Relaxed crystal structures

Ag4CdP12 (P21/c), relaxed in r2SCAN:
{"group": "P2_1/c", "cell": {"a": 17.6, "b": 5.115, "c": 7.785, "beta": 109.3}, "sites": [["Cd", "2a", 0, 0, 0], ["Ag", "4e", 0.2795, 0.5523, 0.6383], ["Ag", "4e", 0.3773, 0.4515, 0.4241], ["P", "4e", 0.082, 0.7838, 0.7828], ["P", "4e", 0.1255, 0.1034, 0.6535], ["P", "4e", 0.1869, 0.9087, 0.4748], ["P", "4e", 0.234, 0.2264, 0.349], ["P", "4e", 0.4232, 0.7705, 0.713], ["P", "4e", 0.4694, 0.094, 0.5894]]}

Ag4HgP12 (P21/c), relaxed in r2SCAN:
{"group": "P2_1/c", "cell": {"a": 17.975, "b": 5.123, "c": 7.828, "beta": 111.34}, "sites": [["Hg", "2a", 0, 0, 0], ["Ag", "4e", 0.2812, 0.5519, 0.6167], ["Ag", "4e", 0.379, 0.4519, 0.4138], ["P", "4e", 0.0867, 0.7887, 0.7506], ["P", "4e", 0.1296, 0.097, 0.6153], ["P", "4e", 0.1912, 0.9106, 0.4422], ["P", "4e", 0.2364, 0.232, 0.3211], ["P", "4e", 0.424, 0.7701, 0.7066], ["P", "4e", 0.4696, 0.0932, 0.587]]}

Ag4HgP12 (P21/c), relaxed in r2SCAN:
{"group": "P2_1/c", "cell": {"a": 6.138, "b": 15.345, "c": 7.859, "beta": 112.74}, "sites": [["Hg", "2a", 0, 0, 0], ["Ag", "4e", 0.134, 0.144, 0.3947], ["Ag", "4e", 0.1593, 0.813, 0.4231], ["P", "4e", 0.2566, 0.2558, 0.6953], ["P", "4e", 0.2935, 0.5989, 0.7207], ["P", "4e", 0.2882, 0.9222, 0.7157], ["P", "4e", 0.4026, 0.0276, 0.5847], ["P", "4e", 0.387, 0.3672, 0.5825], ["P", "4e", 0.4367, 0.6964, 0.5873]]}

Ag4PbP12 (P21/c), relaxed in r2SCAN:
{"group": "P2_1/c", "cell": {"a": 18.253, "b": 5.085, "c": 7.867, "beta": 107.51}, "sites": [["Pb", "2a", 0, 0, 0], ["Ag", "4e", 0.2899, 0.5548, 0.6541], ["Ag", "4e", 0.3822, 0.4521, 0.4328], ["P", "4e", 0.1029, 0.7752, 0.8079], ["P", "4e", 0.1415, 0.1036, 0.6783], ["P", "4e", 0.2017, 0.9116, 0.4976], ["P", "4e", 0.2462, 0.2253, 0.3648], ["P", "4e", 0.4268, 0.7713, 0.7194], ["P", "4e", 0.4709, 0.0945, 0.5917]]}

Au4CdP12 (P21/c), relaxed in r2SCAN:
{"group": "P2_1/c", "cell": {"a": 17.053, "b": 5.11, "c": 7.919, "beta": 105.91}, "sites": [["Cd", "2a", 0, 0, 0], ["Au", "4e", 0.2869, 0.6331, 0.6288], ["Au", "4e", 0.3693, 0.3774, 0.4065], ["P", "4e", 0.0822, 0.7974, 0.7675], ["P", "4e", 0.1264, 0.1112, 0.6278], ["P", "4e", 0.1869, 0.9044, 0.4432], ["P", "4e", 0.2366, 0.1936, 0.2947], ["P", "4e", 0.4217, 0.8073, 0.737], ["P", "4e", 0.47, 0.1052, 0.5898]]}

Ag4ZnP12 (P21/c), relaxed in r2SCAN:
{"group": "P2_1/c", "cell": {"a": 17.389, "b": 5.076, "c": 7.733, "beta": 110.39}, "sites": [["Zn", "2a", 0, 0, 0], ["Ag", "4e", 0.2746, 0.5569, 0.6305], ["Ag", "4e", 0.3731, 0.4509, 0.4172], ["P", "4e", 0.0712, 0.7801, 0.7603], ["P", "4e", 0.1167, 0.1081, 0.6354], ["P", "4e", 0.1787, 0.9098, 0.4593], ["P", "4e", 0.2278, 0.2285, 0.3378], ["P", "4e", 0.4215, 0.771, 0.709], ["P", "4e", 0.4688, 0.0959, 0.5875]]}

Ag4ZnP12 (P21), relaxed in r2SCAN:
{"group": "P2_1", "cell": {"a": 17.671, "b": 5.053, "c": 7.788, "beta": 111.54}, "sites": [["Zn", "2a", 0.0334, 0.0286, 0.7164], ["Ag", "2a", 0.2756, 0.5585, 0.365], ["Ag", "2a", 0.7227, 0.4473, 0.1297], ["Ag", "2a", 0.3746, 0.4507, 0.161], ["Ag", "2a", 0.6261, 0.549, 0.34], ["P", "2a", 0.0773, 0.7851, 0.4943], ["P", "2a", 0.93, 0.2338, 1.0241], ["P", "2a", 0.118, 0.1098, 0.3602], ["P", "2a", 0.8773, 0.9042, 0.1321], ["P", "2a", 0.1784, 0.9062, 0.1874], ["P", "2a", 0.8156, 0.0882, 0.307], ["P", "2a", 0.2304, 0.2286, 0.076], ["P", "2a", 0.7703, 0.7677, 0.4316], ["P", "2a", 0.4219, 0.7709, 0.4551], ["P", "2a", 0.5777, 0.2294, 0.0444], ["P", "2a", 0.4694, 0.0956, 0.3364], ["P", "2a", 0.531, 0.9039, 0.164]]}

Ag4CdP12 (Pbcn), relaxed in r2SCAN:
{"group": "Pbcn", "cell": {"a": 5.111, "b": 7.767, "c": 33.347}, "sites": [["Cd", "4c", 0, 0.8621, 0.25], ["Ag", "8d", 0.5505, 0.3047, 0.1098], ["Ag", "8d", 0.4511, 0.0159, 0.0614], ["P", "8d", 0.7774, 0.5945, 0.2084], ["P", "8d", 0.1027, 0.4347, 0.1869], ["P", "8d", 0.9075, 0.2112, 0.156], ["P", "8d", 0.2269, 0.0499, 0.1329], ["P", "8d", 0.7703, 0.2705, 0.0382], ["P", "8d", 0.0942, 0.1121, 0.0153]]}

Ag4CdP12 (P21/c), relaxed in r2SCAN:
{"group": "P2_1/c", "cell": {"a": 35.216, "b": 5.114, "c": 7.785, "beta": 109.3}, "sites": [["Cd", "4e", 0.0784, 0.5008, 0.0584], ["Ag", "4e", 0.2182, 0.5522, 0.1984], ["Ag", "4e", 0.267, 0.4517, 0.9843], ["Ag", "4e", 0.3896, 0.5495, 0.1365], ["Ag", "4e", 0.4388, 0.4506, 0.9236], ["P", "4e", 0.0156, 0.898, 0.9113], ["P", "4e", 0.0375, 0.2101, 0.7774], ["P", "4e", 0.1195, 0.7835, 0.3425], ["P", "4e", 0.1412, 0.1038, 0.2137], ["P", "4e", 0.1719, 0.9086, 0.0351], ["P", "4e", 0.1954, 0.2262, 0.9091], ["P", "4e", 0.2901, 0.7704, 0.2732], ["P", "4e", 0.3131, 0.0941, 0.1496], ["P", "4e", 0.3437, 0.9064, 0.9708], ["P", "4e", 0.3668, 0.2299, 0.8473], ["P", "4e", 0.4616, 0.77, 0.2128], ["P", "4e", 0.4847, 0.0938, 0.0894]]}
